Relaxed surfaces of Mo3GaSi5 (I4mm)

Miller indices refer to the conventional cell with roughly a = 3.2 Å, c = 24.0 Å. A slab's termination, or an adsorbate's site, needn't be the most stable one. Unless it was free, the lattice is the bulk crystal's, which may come from another functional.

A (001) slab (1 Ga, 3 Mo and 5 Si atoms), relaxed in RPBE with the first 5 atoms held:
9
Lattice="3.2339 0 0 0 3.2339 0 0 0 25.3152" pbc="T T F"
Si 0 0 6.198
Mo 1.617 1.617 7.419
Si 0 0 8.723
Si 1.617 1.617 10.034
Mo 0 0 11.345
Si 1.617 1.617 12.673
Si 0 0 14.02
Mo 1.617 1.617 15.258
Ga 0 0 16.72

A (001) slab with C added as an adsorbate (1 C, 4 Ga, 12 Mo and 20 Si atoms), relaxed in RPBE with the first 16 atoms held:
37
Lattice="6.4678 0 0 0 6.4678 0 0 0 25.3152" pbc="T T F"
Ga 0 0 6.093
Ga 3.234 0 6.093
Ga 0 3.234 6.093
Ga 3.234 3.234 6.093
Mo 1.617 1.617 7.553
Mo 4.851 1.617 7.553
Mo 1.617 4.851 7.553
Mo 4.851 4.851 7.553
Si 0 0 8.793
Si 3.234 0 8.793
Si 0 3.234 8.793
Si 3.234 3.234 8.793
Si 1.617 1.617 10.138
Si 4.851 1.617 10.138
Si 1.617 4.851 10.138
Si 4.851 4.851 10.138
Mo 0 0 11.473
Mo 0 3.234 11.473
Mo 3.234 3.244 11.468
Mo 3.234 6.458 11.468
Si 1.613 1.617 12.762
Si 4.854 1.617 12.762
Si 1.615 4.851 12.771
Si 4.853 4.851 12.771
Si 3.234 0.008 14.098
Si 3.234 3.226 14.098
Si 0 3.258 14.096
Si 0 6.444 14.096
Mo 1.593 1.617 15.378
Mo 4.875 1.617 15.378
Mo 1.602 4.851 15.445
Mo 4.866 4.851 15.445
Si 3.234 3.28 16.633
Si 3.234 6.422 16.633
Si 0 3.394 16.757
Si 0 6.308 16.757
C 0 1.617 16.967

A (001) slab with O added as an adsorbate (4 Ga, 12 Mo, 1 O and 20 Si atoms), relaxed in RPBE with the first 16 atoms held:
37
Lattice="6.4678 0 0 0 6.4678 0 0 0 25.3152" pbc="T T F"
Ga 0 0 6.093
Ga 3.234 0 6.093
Ga 0 3.234 6.093
Ga 3.234 3.234 6.093
Mo 1.617 1.617 7.553
Mo 4.851 1.617 7.553
Mo 1.617 4.851 7.553
Mo 4.851 4.851 7.553
Si 0 0 8.793
Si 3.234 0 8.793
Si 0 3.234 8.793
Si 3.234 3.234 8.793
Si 1.617 1.617 10.138
Si 4.851 1.617 10.138
Si 1.617 4.851 10.138
Si 4.851 4.851 10.138
Mo 0 3.245 11.472
Mo 3.234 3.244 11.47
Mo 0 6.457 11.472
Mo 3.234 6.458 11.47
Si 1.613 1.617 12.75
Si 4.855 1.617 12.75
Si 1.625 4.851 12.78
Si 4.843 4.851 12.78
Si 3.234 3.241 14.091
Si 0 3.285 14.111
Si 0 6.416 14.111
Si 3.234 6.461 14.091
Mo 1.593 1.617 15.298
Mo 4.875 1.617 15.298
Mo 1.674 4.851 15.504
Mo 4.794 4.851 15.504
Si 0 3.239 16.641
Si 0 6.463 16.641
Si 3.234 0.266 16.71
Si 3.234 2.968 16.71
O 3.234 1.617 17.865

A (001) slab with O added as an adsorbate (4 Ga, 12 Mo, 1 O and 20 Si atoms), relaxed in RPBE with the first 16 atoms held:
37
Lattice="6.4678 0 0 0 6.4678 0 0 0 25.3152" pbc="T T F"
Ga 0 0 6.093
Ga 3.234 0 6.093
Ga 0 3.234 6.093
Ga 3.234 3.234 6.093
Mo 1.617 1.617 7.553
Mo 4.851 1.617 7.553
Mo 1.617 4.851 7.553
Mo 4.851 4.851 7.553
Si 0 0 8.793
Si 3.234 0 8.793
Si 0 3.234 8.793
Si 3.234 3.234 8.793
Si 1.617 1.617 10.138
Si 4.851 1.617 10.138
Si 1.617 4.851 10.138
Si 4.851 4.851 10.138
Mo 0 0 11.465
Mo 3.233 0.001 11.467
Mo 3.234 3.234 11.474
Mo 6.467 3.235 11.467
Si 1.617 1.62 12.77
Si 4.85 1.618 12.771
Si 1.619 4.848 12.769
Si 4.847 4.851 12.77
Si 3.235 0.003 14.072
Si 6.466 0.002 14.096
Si 3.236 3.231 14.134
Si 6.465 3.233 14.072
Mo 1.609 1.611 15.389
Mo 4.858 1.61 15.391
Mo 1.609 4.859 15.386
Mo 4.857 4.859 15.389
Si 3.229 0.002 16.551
Si 6.466 3.238 16.551
Si 3.236 3.232 16.712
Si 0.002 6.466 16.774
O 6.462 0.006 18.339
